Relaxed surfaces of BaAu2In2 (Pnma)

Miller indices refer to the conventional cell with roughly a = 8.8 Å, b = 4.7 Å, c = 12.4 Å. A slab's termination, or an adsorbate's site, needn't be the most stable one. Unless it was free, the lattice is the bulk crystal's, which may come from another functional.

A (001) slab (8 Au, 4 Ba and 8 In atoms), relaxed in r2SCAN:
20
Lattice="4.7754 0 0 0 8.8607 0 0 0 26.1083" pbc="T T F"
Ba 3.582 6.764 7.936
In 1.194 1.341 8.093
Au 1.194 4.184 8.217
In 3.582 3.457 9.333
Au 3.582 0.757 9.588
Au 1.194 8.058 10.063
In 1.194 5.404 10.686
In 3.582 7.671 11.669
Ba 1.194 1.951 11.995
Au 3.582 4.713 11.995
Au 3.582 0.282 14.113
Ba 1.194 6.382 14.114
In 3.582 3.241 14.44
In 1.194 0.974 15.422
Au 1.194 3.628 16.045
Au 3.582 5.188 16.52
In 3.582 7.888 16.776
Au 1.194 8.614 17.891
In 1.194 5.771 18.015
Ba 3.582 2.333 18.172

A (013) slab (32 Au, 16 Ba and 32 In atoms), relaxed in r2SCAN:
80
Lattice="8.8607 0 0 0 18.9529 0 0 0 27.1912" pbc="T T F"
In 5.679 3.112 8.042
In 7.612 12.589 8.042
Ba 7.053 6.6 8.178
Ba 6.238 16.076 8.178
Au 5.23 0.431 8.476
Au 8.061 9.907 8.476
In 7.96 0.632 8.561
Au 8.461 3.43 8.586
In 5.331 10.108 8.561
Au 4.83 12.906 8.586
In 3.622 7.646 9.109
In 0.808 17.123 9.109
Au 0.93 7.96 9.476
Au 3.5 17.437 9.476
Ba 2.462 1.742 9.621
Ba 1.968 11.219 9.621
Au 4.302 4.943 9.677
Au 0.128 14.419 9.677
In 1.42 5.19 9.769
In 3.01 14.666 9.769
In 7.698 9.202 11.129
In 5.593 18.678 11.129
Au 4.752 9.444 11.296
Au 8.539 18.92 11.296
Ba 6.925 3.094 11.444
Au 8.127 6.407 11.412
Ba 6.366 12.57 11.444
Au 5.164 15.883 11.412
In 5.408 6.71 11.659
In 7.883 16.186 11.659
In 3.576 4.08 12.276
In 0.854 13.557 12.276
Au 0.872 4.372 12.533
Au 3.558 13.848 12.533
Ba 2.018 7.694 12.727
Ba 2.412 17.171 12.727
Au 4.1 1.363 12.919
Au 0.331 10.839 12.919
In 1.18 1.589 13.051
In 3.25 11.066 13.051
In 7.68 5.63 14.14
In 5.611 15.106 14.14
Au 4.761 5.856 14.272
Au 8.53 15.333 14.272
Ba 6.449 9.002 14.464
Ba 6.842 18.478 14.464
Au 7.989 2.847 14.658
Au 5.302 12.324 14.658
In 5.285 3.139 14.915
In 8.006 12.615 14.915
In 3.452 0.509 15.532
In 0.978 9.986 15.532
Ba 1.936 4.125 15.747
Ba 2.494 13.602 15.747
Au 0.733 0.812 15.779
Au 3.697 10.289 15.779
Au 0.322 7.252 15.895
Au 4.109 16.728 15.895
In 3.267 7.494 16.062
In 1.163 16.97 16.062
In 7.441 2.03 17.423
In 5.85 11.506 17.423
Au 4.558 2.277 17.514
Au 8.733 11.753 17.514
Ba 6.399 5.477 17.57
Ba 6.892 14.953 17.57
Au 5.36 8.735 17.715
Au 7.931 18.212 17.715
In 8.053 9.049 18.082
In 5.238 18.526 18.082
Au 0.4 3.79 18.605
In 0.901 6.587 18.63
Au 4.031 13.266 18.605
In 3.53 16.064 18.63
Au 3.631 6.788 18.715
Au 0.799 16.265 18.715
Ba 1.808 0.619 19.013
Ba 2.623 10.096 19.013
In 3.181 4.107 19.15
In 1.249 13.583 19.15

A (113) slab (32 Au, 16 Ba and 32 In atoms), relaxed in r2SCAN:
80
Lattice="10.0656 0 0 -3.2689 17.6923 0 0 0 26.3853" pbc="T T F"
In 4.685 0.237 7.967
In 1.095 3.037 8.322
Au 8.101 9.228 8.313
Au 3.722 12.382 8.493
Au 9.59 0.784 8.634
In 7.494 6.512 8.628
Au -0.066 15.63 8.564
In 0.465 8.048 8.692
Ba 0.093 11.979 8.663
Ba 6.3 14.966 8.684
Ba 7.223 2.934 8.85
Ba 3.397 5.83 8.785
In 3.066 9.679 8.763
In 6.31 11.273 8.761
Au 3.854 17.208 9.036
In 2.478 14.743 9.188
Au 5.49 8.579 9.333
Au 3.66 2.432 9.441
Au -0.063 5.338 9.432
In 1.98 0.144 9.666
Au 5.842 6.224 10.957
Au 7.518 12.506 11.038
In -0.879 14.761 11.008
Au 1.414 9.616 11.082
In 8.844 0.194 11.268
Au 4.15 15.429 11.417
In 5.042 3.581 11.597
In 0.876 6.893 11.636
Ba 7.968 9.041 11.586
In 8.245 5.104 11.677
Ba 4.044 11.93 11.657
In 4.053 8.32 11.77
Au 1.625 14.179 11.947
Ba 1.728 17.667 11.877
Ba 1.078 2.953 11.967
Au 3.226 5.658 12.335
In 0.124 11.801 12.275
Au -1.861 17.128 12.366
Au 7.578 2.433 12.458
In 6.527 14.8 12.62
In 7.066 11.882 13.766
Au -0.781 6.556 13.927
Au 5.388 9.554 14.02
Au 3.571 3.331 14.05
In 3.403 14.88 14.11
Ba 5.718 6.036 14.418
Au 1.903 12.502 14.438
Ba 1.799 9.015 14.508
In 2.743 0.669 14.616
In 5.921 2.097 14.749
In 8.617 3.885 14.708
Ba -0.517 14.751 14.729
In 1.754 5.408 14.788
Ba 5.625 17.64 14.8
Au -0.623 11.252 14.968
In 8.018 8.795 15.117
Au 6.075 14.176 15.348
Au 2.114 17.066 15.303
Au 0.955 2.765 15.428
In 4.406 11.921 15.377
In 4.817 8.845 16.719
Au 3.137 6.557 16.944
Au 6.86 3.651 16.953
Au 1.306 0.411 17.052
In 1.049 11.939 17.197
Au -0.326 9.473 17.349
Ba -0.426 6.055 17.536
Ba 3.4 3.16 17.6
In -2.782 15.409 17.624
In 0.461 17.002 17.622
In 6.331 0.941 17.693
Ba 7.293 11.716 17.701
Ba 3.435 14.703 17.722
In 9.368 2.477 17.758
Au 7.272 8.205 17.751
Au 3.594 11.051 17.821
Au -0.194 14.299 17.892
In 5.701 5.953 18.063
Au 5.492 17.453 18.073
In 2.111 8.752 18.418

A (101) slab (16 Au, 8 Ba and 16 In atoms), relaxed in r2SCAN with the first 18 atoms held:
40
Lattice="4.7754 0 0 0 15.2475 0 0 0 30.0657" pbc="T T F"
Ba 3.582 14.915 12.049
In 1.194 12.247 12.41
In 3.582 7.95 12.49
Ba 1.194 5.282 12.851
Au 3.582 10.784 12.941
Au 3.582 2.716 13.258
In 1.194 1.74 14.469
Au 1.194 14.148 14.669
In 3.582 12.641 14.955
Au 3.582 6.839 15.111
Ba 1.194 9.566 15.236
In 3.582 4.019 15.668
In 1.194 6.08 16.443
Ba 3.582 0.532 16.875
Au 1.194 3.259 17
In 1.194 12.705 17.156
Au 3.582 11.198 17.442
In 3.582 8.359 17.642
Ba 1.194 4.382 8.15
Au 3.582 1.83 8.204
In 3.582 14.181 8.406
In 1.194 0.892 9.074
Ba 3.582 10.656 9.685
In 1.194 7.57 9.889
Au 1.194 13.426 9.862
Au 3.582 6.105 10.246
In 3.582 3.329 10.53
Au 1.194 2.246 11.57
Au 1.194 9.435 11.878
Au 1.194 7.448 18.789
Ba 3.582 4.819 19.185
Au 1.194 14.423 19.341
In 1.194 1.995 19.553
In 3.582 13.056 19.673
Au 3.582 0.646 20.09
Ba 1.194 10.398 20.091
Au 3.582 7.839 20.528
Au 1.194 4.064 21.529
In 1.194 6.826 21.576
In 3.582 2.627 22.047

A (012) slab (24 Au, 12 Ba and 24 In atoms), relaxed in r2SCAN:
60
Lattice="8.8607 0 0 0 15.6586 0 0 0 27.7637" pbc="T T F"
Ba 7.066 14.702 8.169
In 5.681 11.241 8.464
In 3.657 0.322 8.762
Au 8.437 11.675 8.995
Au 0.958 0.602 9.19
Au 5.287 8.717 9.505
In 8.014 8.903 9.478
Ba 6.29 5.428 9.82
Au 4.298 13.306 9.772
In 1.434 13.576 9.853
In 7.729 2.178 10.129
Ba 2.488 10.172 10.28
Au 4.855 2.315 10.467
In 0.861 6.576 10.579
Au 3.554 6.957 10.875
Au 8.051 15.172 11.292
In 5.34 15.364 11.452
Au 0.199 4.08 11.734
In 3.159 4.265 11.687
Ba 6.923 11.795 11.881
In 5.613 8.451 12.238
Ba 1.995 0.956 12.257
Au 8.568 8.731 12.308
In 3.547 12.966 12.503
Au 0.833 13.33 12.681
Au 5.235 5.787 13.149
In 7.944 6.162 13.314
Ba 6.402 2.537 13.587
Au 4.112 10.423 13.596
In 1.22 10.674 13.665
In 7.64 14.818 14.099
Ba 2.458 7.296 14.177
Au 4.749 15.069 14.167
In 0.917 3.672 14.45
Au 3.626 4.046 14.615
Au 8.028 12.162 15.082
In 5.314 12.526 15.261
Au 0.293 1.102 15.456
In 3.247 1.382 15.525
Ba 6.866 8.877 15.507
Ba 1.938 13.697 15.882
Au 8.661 5.753 16.03
In 5.702 5.568 16.077
In 3.521 10.128 16.312
Au 0.81 10.32 16.472
Au 5.307 2.877 16.889
In 7.999 3.257 17.184
Au 4.006 7.518 17.296
Ba 6.373 15.32 17.483
In 1.132 7.656 17.634
Ba 2.571 4.405 17.944
In 7.426 11.916 17.911
Au 4.562 12.186 17.991
In 0.847 0.93 18.286
Au 3.574 1.116 18.258
Au 7.903 9.231 18.573
Au 0.424 13.817 18.768
In 5.203 9.512 19.002
In 3.179 14.251 19.299
Ba 1.794 10.79 19.595

A (302) slab (32 Au, 16 Ba and 32 In atoms), relaxed in r2SCAN:
80
Lattice="4.7754 0 0 0 41.229 0 0 0 25.0341" pbc="T T F"
In 3.582 0.98 7.926
In 3.582 31.035 7.984
Au 3.582 15.141 8.135
Au 1.194 21.671 8.096
Ba 1.194 17.65 8.177
In 1.194 35.222 8.196
Au 3.582 3.854 8.298
In 3.582 20.379 8.379
Ba 1.194 6.451 8.482
Au 3.582 33.761 8.537
Ba 3.582 38.521 8.569
In 3.582 9.642 8.745
In 1.194 24.484 8.778
Au 1.194 29.812 8.823
In 1.194 2.772 8.943
In 1.194 13.954 8.887
Ba 3.582 27.202 8.863
Au 3.582 23.12 8.963
Au 1.194 11.186 9.153
Au 1.194 41.159 9.218
Au 1.194 36.83 10.428
In 3.582 15.971 10.728
Au 3.582 18.801 10.713
Au 3.582 29.891 10.65
Ba 1.194 32.512 10.678
In 3.582 4.944 10.819
Au 3.582 7.701 10.915
In 3.582 35.322 10.894
In 1.194 9.084 10.998
Ba 1.194 21.453 11.242
Ba 3.582 12.342 11.32
Au 1.194 25.94 11.329
In 3.582 24.428 11.408
In 1.194 39.491 11.522
Ba 3.582 1.03 11.622
Au 1.194 3.616 11.616
In 1.194 28.728 11.566
Au 1.194 14.953 11.832
In 1.194 17.808 11.822
Au 3.582 38.003 11.761
In 3.582 30.817 13.213
Au 3.582 33.671 13.202
Au 1.194 10.621 13.273
Au 3.582 3.78 13.418
Ba 1.194 6.365 13.412
In 3.582 9.134 13.512
In 3.582 19.896 13.468
In 1.194 24.196 13.626
Au 3.582 22.684 13.705
Ba 1.194 36.282 13.714
Ba 3.582 27.172 13.792
In 3.582 39.54 14.036
In 1.194 13.302 14.14
Au 1.194 40.923 14.119
In 1.194 2.452 14.215
Au 1.194 29.823 14.321
In 1.194 32.653 14.307
Ba 3.582 16.112 14.356
Au 1.194 18.733 14.384
Au 3.582 11.794 14.606
Au 3.582 7.466 15.816
Au 3.582 37.438 15.881
In 3.582 4.623 16.091
Au 1.194 25.504 16.071
In 3.582 34.67 16.147
Au 3.582 18.813 16.211
Ba 1.194 21.422 16.171
In 3.582 24.14 16.256
In 1.194 38.982 16.289
Ba 1.194 10.103 16.465
Au 1.194 14.864 16.497
Ba 3.582 0.944 16.552
Au 1.194 3.542 16.736
In 1.194 28.246 16.655
In 3.582 13.402 16.838
Au 3.582 26.953 16.938
Ba 3.582 30.975 16.857
Au 1.194 33.484 16.899
In 1.194 17.589 17.05
In 1.194 6.416 17.108

A (112) slab (24 Au, 12 Ba and 24 In atoms), relaxed in r2SCAN with the first 24 atoms held:
60
Lattice="10.0656 0 0 4.5311 14.9887 0 0 0 26.7337" pbc="T T F"
Au 9.237 5.715 11.38
Au 9.428 10.428 11.422
Ba 11.853 8.222 11.506
In 4.293 11.193 11.873
Au 3.534 2.509 12.049
Ba 5.688 5.304 12.068
In 7.927 8.12 12.157
In 1.761 4.738 12.404
In 8.67 3.212 12.592
In 5.927 1.504 12.925
In 7.301 14.967 13.112
In 11.201 11.585 13.36
Ba 13.44 14.4 13.449
Au 0.997 2.207 13.468
In 4.77 8.512 13.643
Ba 7.274 11.482 14.011
Au 9.7 9.277 14.095
Au 9.891 13.99 14.137
Au 3.071 6.351 14.35
Au 3.726 10.996 14.647
Au 6.971 3.357 14.86
Au 7.162 8.07 14.902
Ba 9.588 5.864 14.986
In 12.093 8.835 15.354
Au 11.452 7.976 8.369
Ba 7.903 7.631 8.637
In 10.373 10.487 8.712
Au 5.785 4.984 8.822
In 4.077 7.166 8.946
In 10.851 5.366 9.056
In 8.198 3.818 9.41
In 5.187 2.337 9.688
In 13.519 13.838 9.907
Ba 1.135 1.698 9.963
Au 3.2 4.525 9.963
In 6.973 10.948 10.065
Ba 9.512 13.789 10.464
Au 11.952 11.724 10.613
Au 7.731 1.318 10.677
Au 5.405 8.743 10.895
Au 6.005 13.368 11.154
Au 1.314 0.152 15.522
In 5.702 5.764 15.513
Ba 3.337 3.034 15.629
In 9.548 2.322 15.818
In 6.27 0.86 16.12
In 8.224 14.222 16.457
In 4.952 12.699 16.656
Au 13.256 14.817 16.784
In 8.847 9.244 16.921
Ba 11.209 12.087 16.975
Au 7.533 11.637 17.212
In 2.484 6.223 17.294
Au 10.599 4.258 17.528
Ba 5.029 9.149 17.483
Au 7.527 6.837 17.608
Au 11.353 8.634 17.951
Au 4.999 5.84 18.164
Ba 7.407 3.562 18.315
In 9.845 6.591 19.052

A (111) slab (24 Au, 12 Ba and 24 In atoms), relaxed in r2SCAN:
60
Lattice="10.0656 0 0 2.2655 13.1014 0 0 0 28.2038" pbc="T T F"
In 7.86 6.825 8.153
Au 9.14 4.41 8.445
Ba 5.615 3.846 8.646
Ba 7.222 10.477 9.012
In 4.797 7.353 9.108
In 1.725 3.57 9.183
Au 3.515 1.403 9.551
In 8.644 2.041 9.747
Au 9.656 8.366 9.659
Au 4.094 9.919 10.071
In 6.003 0.588 10.417
Au 3.177 5.535 10.558
In 2.069 8.144 10.738
Au 0.956 1.341 10.843
Au 7.042 7.514 10.802
In 5.048 12.279 11.187
Ba 11.269 11.686 11.435
Ba 9.525 5.387 11.479
Au 6.989 2.861 11.911
In 5.696 5.356 11.92
In 8.893 9.118 12.266
Au 7.672 11.641 12.284
Ba 3.428 2.626 12.661
Ba 4.983 9.117 13.009
In 9.62 2.221 13.135
In 2.49 6.181 13.225
Au 3.52 13.045 13.438
Au 11.458 8.811 13.568
In 6.391 0.773 13.7
Au 7.44 7.076 13.652
In 5.94 12.328 14.504
Au 0.873 4.291 14.636
Au 4.891 6.025 14.552
Au 8.811 0.057 14.766
In 9.841 6.921 14.979
In 2.711 10.88 15.069
Ba 7.348 3.985 15.195
Ba 8.904 10.475 15.543
Au 4.66 1.46 15.92
In 3.438 3.984 15.938
In 6.635 7.745 16.284
Au 5.342 10.24 16.292
Ba 2.806 7.715 16.725
Ba 1.063 1.415 16.768
In 7.283 0.823 17.017
Au 5.29 5.587 17.402
Au 11.375 11.76 17.361
In 10.262 4.957 17.466
Au 9.154 7.567 17.645
In 6.328 12.514 17.786
Au 8.237 3.182 18.133
Au 2.675 4.736 18.544
In 3.687 11.06 18.456
Au 8.816 11.699 18.653
In 10.606 9.531 19.02
In 7.535 5.749 19.096
Ba 5.109 2.625 19.192
Ba 6.716 9.255 19.558
Au 3.191 8.691 19.759
In 4.471 6.276 20.05

A (201) slab (24 Au, 12 Ba and 24 In atoms), relaxed in r2SCAN:
60
Lattice="4.7754 0 0 0 26.3518 0 0 0 27.6268" pbc="T T F"
In 3.582 5.753 8.006
Au 3.582 24.126 8.124
In 1.194 25.465 8.086
Ba 3.582 1.898 8.399
In 1.194 9.846 8.636
Au 1.194 4.428 8.692
Au 3.582 8.393 8.834
In 3.582 16.645 8.997
Ba 3.582 12.964 9.267
Au 3.582 19.431 9.634
Ba 1.194 22.039 9.754
Au 1.194 15.518 10.113
In 1.194 18.336 10.233
Au 3.582 4.32 10.507
In 3.582 25.153 10.641
Au 1.194 0.352 10.679
Ba 1.194 6.916 10.86
Au 1.194 11.191 11.049
In 1.194 3.077 11.3
In 3.582 9.687 11.367
In 3.582 20.429 12.205
In 1.194 13.755 12.304
Au 3.582 12.307 12.463
Au 3.582 23.151 12.625
In 1.194 24.613 12.632
Ba 3.582 16.4 12.74
Au 1.194 19.013 12.933
In 3.582 4.963 13.156
Ba 3.582 1.274 13.359
Au 3.582 7.819 13.456
Au 1.194 3.867 14.171
Ba 1.194 10.412 14.267
In 1.194 6.723 14.47
Au 3.582 19.025 14.694
Ba 1.194 21.638 14.887
In 3.582 13.425 14.995
Au 1.194 14.887 15.001
Au 1.194 25.731 15.164
In 3.582 24.282 15.323
In 1.194 17.609 15.422
In 1.194 1.999 16.26
In 3.582 8.609 16.327
Au 3.582 0.495 16.578
Ba 3.582 4.771 16.766
Au 3.582 11.334 16.947
In 1.194 12.885 16.985
Au 1.194 7.366 17.12
In 3.582 19.702 17.394
Au 3.582 22.52 17.514
Ba 3.582 15.999 17.873
Au 1.194 18.607 17.993
Ba 1.194 25.074 18.36
In 1.194 21.393 18.629
Au 1.194 3.293 18.792
Au 3.582 7.258 18.935
In 3.582 1.841 18.991
Ba 1.194 9.788 19.227
In 3.582 12.573 19.541
Au 1.194 13.912 19.503
In 1.194 5.933 19.621
